Relaxed structures from a DFT study of interstitial H near the interface of pseudomorphic Si0.5Ge0.5 on Si(001)

They can include metastable forms and reference structures, such as a clean host or a free molecule. Learned potentials proposed many of the starting structures, and made any amorphous part.

A periodic cell (Ge120HSi360, charge -1), relaxed in HSE06:
481
Lattice="12.174 12.174 0 -12.174 12.174 0 0 0 33.1968" pbc="T T T"
Si -0.583 1.814 0.679
Ge -1.83 5.469 0.669
Ge 1.833 6.669 0.717
Si -6.711 7.968 0.689
Si 5.461 7.97 0.686
Ge -3.059 9.162 0.704
Ge 9.115 9.164 0.707
Ge 0.627 10.312 0.701
Si -7.907 11.575 0.727
Si 4.269 11.57 0.729
Ge -4.268 12.766 0.686
Ge 7.909 12.767 0.695
Si -0.583 13.992 0.675
Si -9.13 15.197 0.732
Si 3.051 15.19 0.726
Si -5.503 16.442 0.672
Si 6.672 16.44 0.673
Ge -1.831 17.648 0.67
Ge 1.833 18.844 0.718
Ge 0.629 22.49 0.698
Ge 6.073 6.117 2.049
Ge 0.017 0.016 2.12
Ge -1.179 3.625 2.102
Si 2.414 4.815 2.114
Ge -6.102 6.112 2.053
Ge -2.388 7.316 2.132
Si 1.228 8.497 2.124
Si -7.282 9.766 2.096
Si 4.9 9.765 2.1
Si -3.696 10.962 2.127
Si 8.477 10.962 2.135
Ge 0.026 12.196 2.113
Si -8.522 13.384 2.112
Si 3.655 13.379 2.112
Ge -4.928 14.622 2.103
Ge 7.248 14.626 2.11
Ge -1.177 15.802 2.099
Si 2.422 16.982 2.102
Ge -2.388 19.493 2.136
Si 1.227 20.676 2.121
Si 0.626 4.257 3.522
Ge 4.23 5.478 3.499
Ge -4.277 6.73 3.529
Si -0.536 7.879 3.519
Ge -9.119 9.154 3.508
Ge 3.058 9.152 3.506
Si -5.494 10.366 3.51
Si 6.687 10.351 3.523
Ge 10.317 11.534 3.526
Ge -1.859 11.559 3.51
Si -10.311 12.791 3.511
Si 1.866 12.791 3.516
Si -6.732 13.967 3.519
Si 5.445 13.96 3.52
Ge -3.054 15.211 3.515
Ge 9.126 15.21 3.527
Si 0.641 16.426 3.507
Ge 4.228 17.65 3.501
Ge -4.289 18.929 3.528
Si -0.537 20.076 3.516
Si 0.043 18.245 4.843
Ge 1.222 2.427 4.945
Si 0.026 6.065 4.888
Si 3.65 7.311 4.899
Si -4.891 8.567 4.895
Si 7.338 8.587 4.93
Ge -1.179 9.701 4.906
Si -9.713 11.011 4.902
Si 2.47 11.007 4.903
Si -6.096 12.174 4.899
Si 6.085 12.167 4.899
Ge 1.218 14.6 4.945
Ge -7.308 15.798 4.947
Ge 4.861 15.79 4.941
Ge -3.689 17.054 4.934
Si 3.641 19.482 4.902
Ge -1.24 21.845 4.947
Ge -3.68 4.871 4.966
Ge -2.446 13.389 4.996
Ge 9.718 13.375 4.996
Ge -1.78 5.479 6.347
Ge 1.849 6.656 6.312
Ge -6.702 7.905 6.289
Ge 5.486 7.917 6.27
Ge -3.054 9.094 6.322
Ge 0.65 10.414 6.335
Si -7.911 11.599 6.275
Si 4.269 11.599 6.277
Si -4.33 12.797 6.325
Si 7.851 12.764 6.34
Ge -1.754 17.614 6.258
Ge 1.834 18.84 6.312
Ge 0.626 22.603 6.311
Si -0.602 1.814 6.376
Si 3.037 3.056 6.366
Si -0.597 13.985 6.389
Si 3.034 15.233 6.363
Si -5.482 16.403 6.357
Si 6.684 16.386 6.356
Ge -3.001 21.057 6.455
Si -1.187 3.625 7.724
Ge 6.064 6.067 7.745
Ge 1.207 8.519 7.736
Ge -7.313 9.785 7.7
Ge 4.858 9.779 7.698
Ge 8.571 10.922 7.681
Ge -3.619 10.997 7.72
Ge -8.519 13.389 7.747
Ge 3.655 13.392 7.742
Si -4.914 14.592 7.716
Si 7.259 14.575 7.712
Si -1.185 15.813 7.713
Si 2.463 17.027 7.745
Ge 1.217 20.728 7.723
Si 0.002 0.037 7.784
Si 2.459 4.845 7.751
Si -2.455 7.281 7.757
Si 0.014 12.206 7.782
Ge 6.081 18.225 7.751
Si -2.317 19.079 8.031
H -1.873 17.813 8.925
Si -4.254 6.698 9.122
Ge -5.467 10.379 9.15
Ge 6.713 10.387 9.137
Si -1.788 11.554 9.141
Si 10.361 11.555 9.126
Si -6.692 14.046 9.146
Si 5.48 14.046 9.146
Ge -3.049 15.206 9.072
Ge 9.12 15.192 9.074
Ge 0.625 16.426 9.15
Si 4.242 17.622 9.15
Ge 0.623 4.236 9.158
Si 4.24 5.441 9.151
Ge -0.648 7.905 9.181
Ge -9.129 9.159 9.177
Ge 3.039 9.156 9.178
Si -10.361 12.796 9.159
Si 1.819 12.8 9.161
Si -4.318 18.869 9.169
Ge -0.582 20.14 9.222
Ge -3.662 4.873 10.514
Si -9.774 11.003 10.535
Si 2.402 11.003 10.533
Ge -2.441 13.368 10.543
Ge 9.731 13.358 10.544
Si -7.345 15.815 10.542
Si 4.829 15.82 10.534
Ge -3.697 17.039 10.533
Si 1.261 2.414 10.574
Si 0.035 6.077 10.562
Ge 3.66 7.264 10.582
Ge -4.861 8.503 10.563
Ge 7.29 8.522 10.573
Si -1.261 9.758 10.551
Ge -6.064 12.245 10.577
Ge 6.107 12.242 10.571
Si 1.266 14.602 10.565
Si 0.047 18.268 10.56
Ge 3.655 19.439 10.585
Si -1.258 21.966 10.563
Ge -1.805 5.494 11.945
Ge 0.584 10.371 11.934
Ge -7.96 11.609 11.95
Ge -1.81 17.675 11.923
Ge 0.587 22.552 11.947
Ge -0.578 1.804 11.969
Si 3.046 3.05 11.959
Si 1.821 6.637 11.967
Si -6.684 7.886 11.967
Si 5.483 7.888 11.981
Si -3.05 9.188 11.958
Si 9.122 9.189 11.955
Ge 4.215 11.607 11.95
Si -4.236 12.798 12.012
Si 7.933 12.797 12.009
Ge -0.572 13.99 11.964
Si 3.05 15.226 11.959
Ge -5.52 16.375 11.981
Ge 6.664 16.397 11.953
Si 1.824 18.797 11.981
Ge 1.216 8.487 13.337
Ge -7.289 9.73 13.338
Ge 4.878 9.731 13.347
Ge 1.219 20.657 13.337
Ge -1.216 3.655 13.409
Si 2.433 4.849 13.365
Ge 6.051 6.074 13.418
Ge -2.484 7.345 13.363
Si -3.614 10.984 13.356
Si 8.56 10.984 13.354
Si -0.019 12.161 13.383
Si 12.159 12.161 13.397
Si -8.528 13.437 13.356
Si 3.646 13.437 13.351
Si -4.849 14.586 13.396
Si 7.332 14.599 13.377
Ge -1.219 15.844 13.4
Si 2.445 17.02 13.375
Ge 6.056 18.253 13.413
Ge -2.484 19.516 13.358
Ge 1.825 12.795 14.743
Si 0.636 4.277 14.762
Si 4.208 5.454 14.8
Si -4.267 6.665 14.792
Ge -0.634 7.952 14.804
Ge 3.056 9.079 14.8
Ge -5.44 10.381 14.77
Ge 6.734 10.382 14.77
Si -1.818 11.562 14.757
Si 10.353 11.56 14.759
Ge -10.346 12.798 14.751
Ge -6.698 13.999 14.79
Ge 5.481 14.008 14.777
Si -3.073 15.241 14.777
Si 9.098 15.24 14.78
Si 0.636 16.45 14.759
Si 4.218 17.624 14.804
Si -4.268 18.84 14.788
Ge -0.635 20.125 14.8
Ge 3.061 21.252 14.794
Ge 1.22 2.473 16.199
Si -3.66 4.866 16.168
Ge 0.01 6.073 16.195
Si 3.65 7.251 16.203
Ge -4.859 8.496 16.194
Ge 7.315 8.495 16.192
Si -1.233 9.791 16.189
Ge -9.732 10.952 16.205
Ge 2.437 10.955 16.205
Si -6.095 12.173 16.205
Si 6.083 12.18 16.197
Ge -2.451 13.396 16.16
Ge 9.722 13.395 16.161
Ge 1.218 14.644 16.194
Si -7.312 15.847 16.182
Si 4.868 15.845 16.184
Si -3.66 17.041 16.166
Ge 0.01 18.246 16.192
Si 3.655 19.424 16.2
Si -1.233 21.963 16.189
Si -5.483 16.446 17.538
Si 6.693 16.444 17.542
Si -0.622 1.834 17.58
Si -1.854 5.458 17.562
Si 1.845 6.699 17.59
Si -6.72 7.892 17.57
Si 5.454 7.893 17.569
Si -3.02 9.144 17.573
Si 0.576 10.358 17.576
Si -7.888 11.567 17.586
Si 4.287 11.571 17.579
Si -4.286 12.777 17.568
Si 7.887 12.777 17.569
Si -0.621 14.008 17.579
Si -9.095 15.234 17.58
Si 3.078 15.231 17.575
Si -1.854 17.632 17.559
Si 1.846 18.871 17.586
Si -3.02 21.317 17.573
Si 0.578 22.53 17.573
Si -0.008 0.009 18.932
Si -1.233 3.652 18.935
Si 2.445 4.871 18.943
Si -2.427 7.302 18.917
Si 1.209 8.53 18.926
Si -7.307 9.728 18.929
Si 4.867 9.731 18.924
Si -3.659 10.959 18.929
Si 8.515 10.958 18.928
Si -0.009 12.184 18.934
Si -8.512 13.396 18.931
Si 3.662 13.397 18.929
Si -4.879 14.618 18.911
Si 7.297 14.617 18.914
Si -1.233 15.827 18.933
Si 2.445 17.044 18.939
Si -6.086 18.255 18.925
Si 6.088 18.254 18.927
Si -2.427 19.475 18.916
Si 1.211 20.701 18.924
Si 0.605 4.261 20.284
Si 4.268 5.479 20.297
Si -4.258 6.699 20.279
Si -0.608 7.905 20.287
Si -9.138 9.136 20.286
Si 3.037 9.139 20.285
Si -5.48 10.339 20.288
Si 6.693 10.339 20.286
Si -1.835 11.571 20.29
Si 10.34 11.57 20.288
Si -10.347 12.788 20.282
Si 1.827 12.788 20.282
Si -6.691 14.008 20.29
Si 5.482 14.007 20.289
Si -3.058 15.217 20.286
Si 9.117 15.216 20.289
Si 0.605 16.434 20.282
Si 4.267 17.651 20.296
Si -4.258 18.873 20.278
Si -0.607 20.078 20.285
Si 1.214 2.436 21.644
Si -3.655 4.873 21.643
Si 0.002 6.084 21.648
Si 3.652 7.311 21.643
Si -4.868 8.518 21.647
Si 7.306 8.518 21.646
Si -1.222 9.738 21.64
Si -9.742 10.962 21.645
Si 2.432 10.963 21.645
Si -6.087 12.173 21.641
Si 6.087 12.173 21.64
Si -2.444 13.394 21.648
Si 9.731 13.393 21.649
Si 1.214 14.61 21.643
Si -3.655 17.048 21.642
Si 0.002 18.258 21.647
Si 3.651 19.482 21.644
Si -1.221 21.911 21.638
Si -7.302 15.828 21.654
Si 4.872 15.827 21.654
Si -0.612 1.827 23.003
Si 3.04 3.045 23.004
Si -1.827 5.477 23.003
Si 1.828 6.697 23.004
Si -6.697 7.914 23.004
Si 5.478 7.915 23.004
Si -3.043 9.129 23.005
Si 0.604 10.35 23
Si -7.914 11.569 23.001
Si 4.26 11.569 23.001
Si -4.266 12.78 23.007
Si 7.909 12.779 23.006
Si -0.613 14.002 23.002
Si 3.04 15.219 23.003
Si -5.476 16.439 23.009
Si 6.698 16.438 23.009
Si -1.827 17.651 23.003
Si 1.827 18.87 23.004
Si -3.043 21.302 23.004
Si 0.604 22.523 23
Si -1.218 3.653 24.363
Si 2.434 4.871 24.363
Si -6.088 6.089 24.366
Si 6.086 6.09 24.365
Si -2.434 7.303 24.364
Si 1.215 8.524 24.36
Si -7.305 9.741 24.359
Si 4.869 9.742 24.359
Si -3.654 10.954 24.364
Si 8.521 10.954 24.364
Si -0.005 12.175 24.361
Si 12.17 12.174 24.361
Si -8.524 13.393 24.36
Si 3.65 13.393 24.36
Si -4.869 14.609 24.364
Si 7.305 14.608 24.363
Si -1.219 15.827 24.363
Si 2.434 17.044 24.363
Si -2.434 19.477 24.363
Si 1.214 20.698 24.36
Si -3.042 3.041 25.723
Si 0.607 4.266 25.722
Si 4.26 5.477 25.722
Si -4.26 6.694 25.723
Si -0.61 7.915 25.723
Si -9.132 9.132 25.716
Si 3.042 9.133 25.716
Si -5.481 10.346 25.721
Si 6.694 10.346 25.721
Si -1.829 11.566 25.723
Si 10.346 11.565 25.723
Si -10.35 12.786 25.718
Si 1.823 12.786 25.718
Si -6.697 14.001 25.719
Si 5.477 14 25.719
Si -3.043 15.215 25.724
Si 0.607 16.439 25.722
Si 4.26 17.65 25.722
Si -4.26 18.868 25.724
Si -0.61 20.089 25.723
Si 1.218 2.44 27.078
Si -3.652 4.865 27.082
Si -0.001 6.09 27.084
Si 3.648 7.305 27.075
Si -4.871 8.52 27.08
Si 7.303 8.52 27.08
Si -1.221 9.741 27.083
Si -9.74 10.959 27.073
Si 2.434 10.96 27.073
Si -6.089 12.173 27.076
Si 6.085 12.173 27.076
Si -2.435 13.391 27.085
Si 9.74 13.39 27.084
Si 1.218 14.613 27.078
Si -7.303 15.825 27.08
Si 4.871 15.824 27.08
Si -3.652 17.04 27.083
Si -0.001 18.264 27.084
Si 3.647 19.478 27.074
Si -1.22 21.914 27.084
Si -0.604 1.827 28.44
Si 3.045 3.047 28.437
Si -1.827 5.476 28.442
Si 1.826 6.701 28.441
Si -6.7 7.905 28.431
Si 5.474 7.907 28.432
Si -3.049 9.132 28.442
Si 9.126 9.132 28.443
Si 0.611 10.353 28.433
Si -7.916 11.566 28.433
Si 4.259 11.566 28.433
Si -4.267 12.782 28.438
Si 7.909 12.781 28.437
Si -0.605 14.002 28.44
Si 3.045 15.22 28.438
Si -5.478 16.429 28.443
Si 6.697 16.428 28.442
Si -1.827 17.651 28.443
Si 1.826 18.875 28.442
Si 0.612 22.527 28.434
Si -1.213 3.65 29.801
Si 2.44 4.875 29.797
Si 6.08 6.082 29.796
Si -2.445 7.302 29.798
Si 1.218 8.533 29.795
Si -7.307 9.733 29.782
Si 4.868 9.735 29.784
Si -3.657 10.96 29.8
Si 8.518 10.961 29.801
Si -12.161 12.178 29.798
Si 0.013 12.178 29.797
Si -8.523 13.393 29.794
Si 3.651 13.391 29.795
Si -4.875 14.601 29.805
Si 7.301 14.6 29.804
Si -1.213 15.824 29.801
Si 2.44 17.048 29.798
Si 6.08 18.254 29.795
Si -2.444 19.476 29.799
Si 1.218 20.706 29.797
Si -0.614 7.918 31.143
Si -5.492 10.346 31.147
Si 6.683 10.348 31.15
Si -1.818 11.573 31.145
Si 10.356 11.573 31.147
Si -0.613 20.093 31.145
Si 0.621 4.254 31.155
Si 4.26 5.48 31.169
Si -4.276 6.694 31.156
Si -9.124 9.134 31.155
Si 3.048 9.135 31.153
Si -10.335 12.782 31.168
Si 1.838 12.779 31.168
Si -6.71 14.001 31.164
Si 5.468 13.998 31.163
Si -3.043 15.21 31.155
Si 9.132 15.209 31.156
Si 0.622 16.428 31.155
Si 4.261 17.653 31.169
Si -4.276 18.869 31.157
Si 1.237 2.434 32.531
Si -3.689 4.853 32.501
Si 0.006 6.09 32.483
Si 3.668 7.321 32.517
Si -4.897 8.522 32.509
Si 7.278 8.524 32.51
Si -1.219 9.746 32.494
Si -9.698 10.96 32.524
Si 2.476 10.958 32.526
Si -6.121 12.161 32.508
Si 6.057 12.162 32.512
Si -2.405 13.394 32.515
Si 9.768 13.393 32.518
Si 1.239 14.607 32.529
Si -7.328 15.822 32.535
Si 4.85 15.818 32.531
Si -3.689 17.028 32.502
Si 0.007 18.265 32.483
Si 3.669 19.492 32.519
Si -1.22 21.921 32.495
